Relaxed surfaces of Cu3AsSe2S2 (C2)

Miller indices refer to the conventional cell with roughly a = 12.1 Å, b = 5.5 Å, c = 5.5 Å, beta = 116.5°. A slab's termination, or an adsorbate's site, needn't be the most stable one. Unless it was free, the lattice is the bulk crystal's, which may come from another functional.

A (101) slab (5 As, 15 Cu, 10 S and 10 Se atoms), relaxed in RPBE:
40
Lattice="5.5319 0 0 0 15.6069 0 0 0 22.2077" pbc="T T F"
Se 1.426 11.693 6.976
Se 1.19 0.15 7.125
As 2.743 5.906 7.099
S 1.334 4.099 7.195
S 1.247 7.625 7.246
Cu 2.226 9.598 7.611
Cu 2.332 13.706 7.746
Cu 2.337 2.188 7.781
Cu 5.481 3.954 9.011
Cu 0.116 11.831 8.975
As 5.367 0.099 9.11
Se 4.128 9.831 9.066
S 4.116 13.632 9.084
S 4.096 2.107 9.168
Cu 0.024 7.78 9.202
Se 4.007 5.884 9.274
Cu 2.66 13.617 10.896
S 1.258 11.779 11.041
Se 1.324 0.036 11.121
Cu 2.796 2.03 11.104
Se 1.324 4.024 11.087
As 2.635 9.834 11.104
S 1.258 7.888 11.167
Cu 2.66 6.051 11.311
Se 4.007 13.784 12.934
S 4.096 1.954 13.039
Cu 0.024 11.887 13.005
As 5.367 3.961 13.098
S 4.116 6.035 13.124
Se 4.128 9.837 13.142
Cu 5.481 0.106 13.197
Cu 0.116 7.836 13.233
Cu 2.337 1.872 14.427
Cu 2.332 5.961 14.461
Cu 2.226 10.069 14.597
S 1.247 12.042 14.962
S 1.334 15.568 15.012
Se 1.19 3.91 15.082
As 2.743 13.761 15.108
Se 1.426 7.974 15.231

A (101) slab with OH added as an adsorbate (10 As, 30 Cu, 1 H, 1 O, 20 S and 20 Se atoms), relaxed in RPBE with the first 48 atoms held:
82
Lattice="11.0638 0 0 0 15.6069 0 0 0 22.2077" pbc="T T F"
Se 1.426 11.693 5.726
Se 6.958 11.693 5.726
As 2.743 5.906 5.849
As 8.275 5.906 5.849
Se 1.19 0.15 5.875
Se 6.722 0.15 5.875
S 1.334 4.099 5.945
S 6.866 4.099 5.945
S 1.247 7.625 5.996
S 6.778 7.625 5.996
Cu 2.226 9.598 6.361
Cu 7.757 9.598 6.361
Cu 2.337 2.188 6.531
Cu 7.869 2.188 6.531
Cu 2.332 13.706 6.496
Cu 7.864 13.706 6.496
Cu 0.116 11.831 7.725
Cu 5.648 11.831 7.725
Cu 5.481 3.954 7.761
Cu 11.013 3.954 7.761
Se 4.128 9.831 7.816
Se 9.66 9.831 7.816
S 4.116 13.632 7.834
S 9.647 13.632 7.834
As 5.367 0.099 7.86
As 10.899 0.099 7.86
S 4.096 2.107 7.918
S 9.628 2.107 7.918
Se 4.007 5.884 8.024
Se 9.539 5.884 8.024
Cu 0.024 7.78 7.952
Cu 5.555 7.78 7.952
Cu 2.66 13.617 9.646
Cu 8.192 13.617 9.646
Se 1.324 4.024 9.837
Se 6.856 4.024 9.837
S 1.258 11.779 9.791
S 6.79 11.779 9.791
Se 1.324 0.036 9.871
Se 6.856 0.036 9.871
Cu 2.796 2.03 9.854
Cu 8.328 2.03 9.854
S 1.258 7.888 9.917
S 6.79 7.888 9.917
As 2.635 9.834 9.854
As 8.167 9.834 9.854
Cu 2.66 6.051 10.061
Cu 8.192 6.051 10.061
Se 4.093 13.803 11.635
Se 9.537 13.777 11.691
S 4.107 1.981 11.781
S 9.63 1.956 11.793
As 10.899 3.96 11.847
Cu 5.604 11.835 11.775
Cu 0.02 11.853 11.781
As 5.38 3.979 11.856
S 4.112 6.034 11.878
S 9.643 6.021 11.876
Se 4.134 9.816 11.878
Se 9.643 9.815 11.897
Cu 11.012 0.111 11.977
Cu 5.539 0.167 11.961
Cu 0.114 7.827 11.978
Cu 5.659 7.821 11.986
Cu 2.354 1.917 13.179
Cu 7.88 1.89 13.19
Cu 2.326 5.974 13.209
Cu 7.863 5.977 13.222
Cu 2.23 10.016 13.329
Cu 7.742 10.07 13.354
As 2.556 13.763 13.559
S 1.329 0.038 13.827
Se 1.175 3.922 13.848
Se 6.724 3.919 13.848
S 1.22 11.946 13.781
S 6.769 12.049 13.758
S 6.889 15.584 13.792
As 8.296 13.77 13.865
Se 1.362 7.959 14.011
Se 6.933 7.976 14.002
H 4.459 13.345 14.804
O 3.611 13.789 15.014

A (101) slab with OH added as an adsorbate (10 As, 30 Cu, 1 H, 1 O, 20 S and 20 Se atoms), relaxed in RPBE with the first 48 atoms held:
82
Lattice="11.0638 0 0 0 15.6069 0 0 0 22.2077" pbc="T T F"
Se 1.426 11.693 5.726
Se 6.958 11.693 5.726
As 2.743 5.906 5.849
As 8.275 5.906 5.849
Se 1.19 0.15 5.875
Se 6.722 0.15 5.875
S 1.334 4.099 5.945
S 6.866 4.099 5.945
S 1.247 7.625 5.996
S 6.778 7.625 5.996
Cu 2.226 9.598 6.361
Cu 7.757 9.598 6.361
Cu 2.337 2.188 6.531
Cu 7.869 2.188 6.531
Cu 2.332 13.706 6.496
Cu 7.864 13.706 6.496
Cu 0.116 11.831 7.725
Cu 5.648 11.831 7.725
Cu 5.481 3.954 7.761
Cu 11.013 3.954 7.761
Se 4.128 9.831 7.816
Se 9.66 9.831 7.816
S 4.116 13.632 7.834
S 9.647 13.632 7.834
As 5.367 0.099 7.86
As 10.899 0.099 7.86
S 4.096 2.107 7.918
S 9.628 2.107 7.918
Se 4.007 5.884 8.024
Se 9.539 5.884 8.024
Cu 0.024 7.78 7.952
Cu 5.555 7.78 7.952
Cu 2.66 13.617 9.646
Cu 8.192 13.617 9.646
Se 1.324 4.024 9.837
Se 6.856 4.024 9.837
S 1.258 11.779 9.791
S 6.79 11.779 9.791
Se 1.324 0.036 9.871
Se 6.856 0.036 9.871
Cu 2.796 2.03 9.854
Cu 8.328 2.03 9.854
S 1.258 7.888 9.917
S 6.79 7.888 9.917
As 2.635 9.834 9.854
As 8.167 9.834 9.854
Cu 2.66 6.051 10.061
Cu 8.192 6.051 10.061
Se 4.013 13.785 11.684
Se 9.518 13.779 11.699
S 4.096 1.968 11.791
S 9.623 1.953 11.79
As 10.914 3.951 11.848
S 9.694 6.022 11.849
Cu 0.035 11.912 11.759
Cu 5.587 11.896 11.777
Cu 5.478 0.115 11.947
Cu 11 0.098 11.948
As 5.372 3.962 11.857
S 4.1 6.032 11.885
Cu 5.569 7.845 11.891
Se 9.656 9.82 11.874
Se 4.111 9.868 11.894
Cu 0.171 7.826 12.017
Cu 2.342 1.871 13.186
Cu 7.876 1.893 13.186
Cu 7.932 5.821 13.184
Cu 2.318 5.966 13.228
Cu 7.813 10.204 13.312
Cu 2.205 10.071 13.354
S 1.236 12.047 13.719
Se 1.193 3.906 13.842
Se 7.044 7.974 13.847
S 6.706 12.066 13.796
S 1.334 15.567 13.756
S 6.854 15.592 13.768
Se 6.683 3.902 13.881
As 2.743 13.762 13.857
As 8.241 13.77 13.874
Se 1.436 7.977 14.036
H 5.006 7.8 14.977
O 5.915 7.8 15.332

A (101) slab with O2H added as an adsorbate (10 As, 30 Cu, 1 H, 2 O, 20 S and 20 Se atoms), relaxed in RPBE with the first 48 atoms held:
83
Lattice="11.0638 0 0 0 15.6069 0 0 0 22.2077" pbc="T T F"
Se 1.426 11.693 5.726
Se 6.958 11.693 5.726
As 2.743 5.906 5.849
As 8.275 5.906 5.849
Se 1.19 0.15 5.875
Se 6.722 0.15 5.875
S 1.334 4.099 5.945
S 6.866 4.099 5.945
S 1.247 7.625 5.996
S 6.778 7.625 5.996
Cu 2.226 9.598 6.361
Cu 7.757 9.598 6.361
Cu 2.337 2.188 6.531
Cu 7.869 2.188 6.531
Cu 2.332 13.706 6.496
Cu 7.864 13.706 6.496
Cu 0.116 11.831 7.725
Cu 5.648 11.831 7.725
Cu 5.481 3.954 7.761
Cu 11.013 3.954 7.761
Se 4.128 9.831 7.816
Se 9.66 9.831 7.816
S 4.116 13.632 7.834
S 9.647 13.632 7.834
As 5.367 0.099 7.86
As 10.899 0.099 7.86
S 4.096 2.107 7.918
S 9.628 2.107 7.918
Se 4.007 5.884 8.024
Se 9.539 5.884 8.024
Cu 0.024 7.78 7.952
Cu 5.555 7.78 7.952
Cu 2.66 13.617 9.646
Cu 8.192 13.617 9.646
Se 1.324 4.024 9.837
Se 6.856 4.024 9.837
S 1.258 11.779 9.791
S 6.79 11.779 9.791
Se 1.324 0.036 9.871
Se 6.856 0.036 9.871
Cu 2.796 2.03 9.854
Cu 8.328 2.03 9.854
S 1.258 7.888 9.917
S 6.79 7.888 9.917
As 2.635 9.834 9.854
As 8.167 9.834 9.854
Cu 2.66 6.051 10.061
Cu 8.192 6.051 10.061
Se 4.066 13.787 11.671
Se 9.547 13.785 11.678
S 4.109 1.969 11.778
S 9.621 1.97 11.795
As 10.9 3.965 11.848
Cu 5.599 11.839 11.772
Cu 0.015 11.851 11.768
As 5.377 3.974 11.853
S 4.114 6.035 11.876
S 9.643 6.018 11.878
Se 4.128 9.819 11.882
Se 9.658 9.804 11.889
Cu 5.524 0.139 11.962
Cu 11.006 0.131 11.954
Cu 0.126 7.816 11.98
Cu 5.657 7.825 11.986
Cu 2.35 1.93 13.165
Cu 7.874 1.89 13.197
Cu 2.328 5.977 13.207
Cu 7.862 5.964 13.223
Cu 2.228 10.021 13.339
Cu 7.771 10.047 13.358
As 2.473 13.767 13.587
S 6.825 12.043 13.725
S 1.297 0.069 13.828
Se 6.714 3.915 13.849
S 1.177 11.933 13.79
S 6.895 15.576 13.784
Se 1.173 3.929 13.85
As 8.326 13.787 13.856
Se 1.365 7.959 14.016
Se 6.935 7.967 14.001
H 4.95 12.646 15.126
O 3.482 13.88 15.146
O 4.036 12.577 15.499

A (101) slab with O2H added as an adsorbate (10 As, 30 Cu, 1 H, 2 O, 20 S and 20 Se atoms), relaxed in RPBE with the first 48 atoms held:
83
Lattice="11.0638 0 0 0 15.6069 0 0 0 22.2077" pbc="T T F"
Se 1.426 11.693 5.726
Se 6.958 11.693 5.726
As 2.743 5.906 5.849
As 8.275 5.906 5.849
Se 1.19 0.15 5.875
Se 6.722 0.15 5.875
S 1.334 4.099 5.945
S 6.866 4.099 5.945
S 1.247 7.625 5.996
S 6.778 7.625 5.996
Cu 2.226 9.598 6.361
Cu 7.757 9.598 6.361
Cu 2.337 2.188 6.531
Cu 7.869 2.188 6.531
Cu 2.332 13.706 6.496
Cu 7.864 13.706 6.496
Cu 0.116 11.831 7.725
Cu 5.648 11.831 7.725
Cu 5.481 3.954 7.761
Cu 11.013 3.954 7.761
Se 4.128 9.831 7.816
Se 9.66 9.831 7.816
S 4.116 13.632 7.834
S 9.647 13.632 7.834
As 5.367 0.099 7.86
As 10.899 0.099 7.86
S 4.096 2.107 7.918
S 9.628 2.107 7.918
Se 4.007 5.884 8.024
Se 9.539 5.884 8.024
Cu 0.024 7.78 7.952
Cu 5.555 7.78 7.952
Cu 2.66 13.617 9.646
Cu 8.192 13.617 9.646
Se 1.324 4.024 9.837
Se 6.856 4.024 9.837
S 1.258 11.779 9.791
S 6.79 11.779 9.791
Se 1.324 0.036 9.871
Se 6.856 0.036 9.871
Cu 2.796 2.03 9.854
Cu 8.328 2.03 9.854
S 1.258 7.888 9.917
S 6.79 7.888 9.917
As 2.635 9.834 9.854
As 8.167 9.834 9.854
Cu 2.66 6.051 10.061
Cu 8.192 6.051 10.061
Se 4.01 13.783 11.687
Se 9.522 13.781 11.694
S 4.097 1.968 11.792
S 9.621 1.952 11.79
As 10.913 3.95 11.847
S 9.698 6.013 11.846
Cu 0.032 11.909 11.758
Cu 5.583 11.891 11.776
Cu 5.475 0.112 11.947
Cu 11 0.101 11.947
As 5.374 3.961 11.859
S 4.092 6.028 11.888
Cu 5.55 7.842 11.885
Se 9.657 9.825 11.872
Se 4.09 9.868 11.889
Cu 0.162 7.825 12.008
Cu 2.341 1.875 13.186
Cu 7.875 1.894 13.185
Cu 7.934 5.837 13.194
Cu 2.311 5.968 13.23
Cu 2.176 10.073 13.348
Cu 7.822 10.197 13.336
S 1.223 12.053 13.722
Se 1.187 3.906 13.843
Se 7.049 7.979 13.816
S 6.717 12.068 13.788
S 1.333 15.571 13.756
S 6.857 15.592 13.763
Se 6.689 3.904 13.878
As 2.738 13.762 13.859
As 8.244 13.771 13.87
Se 1.416 7.975 14.042
H 4.12 8.18 15.109
O 5.944 7.695 15.387
O 4.883 8.67 15.488

A (101) slab with O2H added as an adsorbate (10 As, 30 Cu, 1 H, 2 O, 20 S and 20 Se atoms), relaxed in RPBE with the first 48 atoms held:
83
Lattice="11.0638 0 0 0 15.6069 0 0 0 22.2077" pbc="T T F"
Se 1.426 11.693 5.726
Se 6.958 11.693 5.726
As 2.743 5.906 5.849
As 8.275 5.906 5.849
Se 1.19 0.15 5.875
Se 6.722 0.15 5.875
S 1.334 4.099 5.945
S 6.866 4.099 5.945
S 1.247 7.625 5.996
S 6.778 7.625 5.996
Cu 2.226 9.598 6.361
Cu 7.757 9.598 6.361
Cu 2.337 2.188 6.531
Cu 7.869 2.188 6.531
Cu 2.332 13.706 6.496
Cu 7.864 13.706 6.496
Cu 0.116 11.831 7.725
Cu 5.648 11.831 7.725
Cu 5.481 3.954 7.761
Cu 11.013 3.954 7.761
Se 4.128 9.831 7.816
Se 9.66 9.831 7.816
S 4.116 13.632 7.834
S 9.647 13.632 7.834
As 5.367 0.099 7.86
As 10.899 0.099 7.86
S 4.096 2.107 7.918
S 9.628 2.107 7.918
Se 4.007 5.884 8.024
Se 9.539 5.884 8.024
Cu 0.024 7.78 7.952
Cu 5.555 7.78 7.952
Cu 2.66 13.617 9.646
Cu 8.192 13.617 9.646
Se 1.324 4.024 9.837
Se 6.856 4.024 9.837
S 1.258 11.779 9.791
S 6.79 11.779 9.791
Se 1.324 0.036 9.871
Se 6.856 0.036 9.871
Cu 2.796 2.03 9.854
Cu 8.328 2.03 9.854
S 1.258 7.888 9.917
S 6.79 7.888 9.917
As 2.635 9.834 9.854
As 8.167 9.834 9.854
Cu 2.66 6.051 10.061
Cu 8.192 6.051 10.061
Se 4.086 13.798 11.67
Se 9.539 13.775 11.681
S 4.106 1.976 11.781
S 9.618 1.965 11.794
As 10.9 3.96 11.847
Cu 0.002 11.847 11.765
Cu 5.612 11.832 11.781
As 5.378 3.977 11.855
S 4.114 6.038 11.878
S 9.648 6.013 11.875
Se 4.128 9.819 11.878
Se 9.66 9.795 11.89
Cu 10.993 0.12 11.952
Cu 5.541 0.163 11.968
Cu 0.129 7.815 11.978
Cu 5.658 7.822 11.989
Cu 2.346 1.924 13.169
Cu 7.873 1.873 13.197
Cu 2.323 5.987 13.205
Cu 7.869 5.956 13.221
Cu 2.22 10.021 13.324
Cu 7.774 10.048 13.354
As 2.479 13.768 13.534
S 6.806 12.019 13.738
S 1.285 0.065 13.816
Se 1.176 3.93 13.848
Se 6.72 3.91 13.848
S 1.177 11.934 13.797
S 6.894 15.566 13.792
As 8.302 13.751 13.86
Se 1.352 7.965 14.025
Se 6.949 7.962 13.997
O 3.707 13.726 14.936
O 2.988 13.765 16.214
H 2.979 12.812 16.443

A (101) slab (10 As, 30 Cu, 20 S and 20 Se atoms), relaxed in RPBE with the first 48 atoms held:
80
Lattice="11.0638 0 0 0 15.6069 0 0 0 22.2077" pbc="T T F"
Se 1.426 11.693 5.726
Se 6.958 11.693 5.726
As 2.743 5.906 5.849
As 8.275 5.906 5.849
Se 1.19 0.15 5.875
Se 6.722 0.15 5.875
S 1.334 4.099 5.945
S 6.866 4.099 5.945
S 1.247 7.625 5.996
S 6.778 7.625 5.996
Cu 2.226 9.598 6.361
Cu 7.757 9.598 6.361
Cu 2.337 2.188 6.531
Cu 7.869 2.188 6.531
Cu 2.332 13.706 6.496
Cu 7.864 13.706 6.496
Cu 0.116 11.831 7.725
Cu 5.648 11.831 7.725
Cu 5.481 3.954 7.761
Cu 11.013 3.954 7.761
Se 4.128 9.831 7.816
Se 9.66 9.831 7.816
S 4.116 13.632 7.834
S 9.647 13.632 7.834
As 5.367 0.099 7.86
As 10.899 0.099 7.86
S 4.096 2.107 7.918
S 9.628 2.107 7.918
Se 4.007 5.884 8.024
Se 9.539 5.884 8.024
Cu 0.024 7.78 7.952
Cu 5.555 7.78 7.952
Cu 2.66 13.617 9.646
Cu 8.192 13.617 9.646
Se 1.324 4.024 9.837
Se 6.856 4.024 9.837
S 1.258 11.779 9.791
S 6.79 11.779 9.791
Se 1.324 0.036 9.871
Se 6.856 0.036 9.871
Cu 2.796 2.03 9.854
Cu 8.328 2.03 9.854
S 1.258 7.888 9.917
S 6.79 7.888 9.917
As 2.635 9.834 9.854
As 8.167 9.834 9.854
Cu 2.66 6.051 10.061
Cu 8.192 6.051 10.061
Se 4.001 13.78 11.696
Se 9.54 13.78 11.683
S 4.1 1.954 11.784
S 9.623 1.959 11.793
As 5.366 3.965 11.849
As 10.899 3.962 11.849
Cu 0.022 11.878 11.75
Cu 5.559 11.887 11.76
Cu 5.481 0.1 11.948
Cu 11.008 0.109 11.937
S 4.112 6.036 11.875
S 9.646 6.029 11.875
Se 4.127 9.836 11.887
Se 9.661 9.828 11.892
Cu 0.12 7.828 11.983
Cu 5.649 7.832 11.984
Cu 2.345 1.874 13.175
Cu 7.863 1.873 13.184
Cu 2.327 5.972 13.211
Cu 7.863 5.968 13.214
Cu 2.232 10.063 13.346
Cu 7.761 10.061 13.346
S 1.232 12.03 13.713
S 6.782 12.035 13.714
Se 1.189 3.912 13.833
Se 6.719 3.914 13.835
S 1.323 15.575 13.758
S 6.868 15.564 13.762
As 2.72 13.759 13.862
As 8.279 13.756 13.856
Se 1.407 7.975 13.995
Se 6.943 7.973 13.99
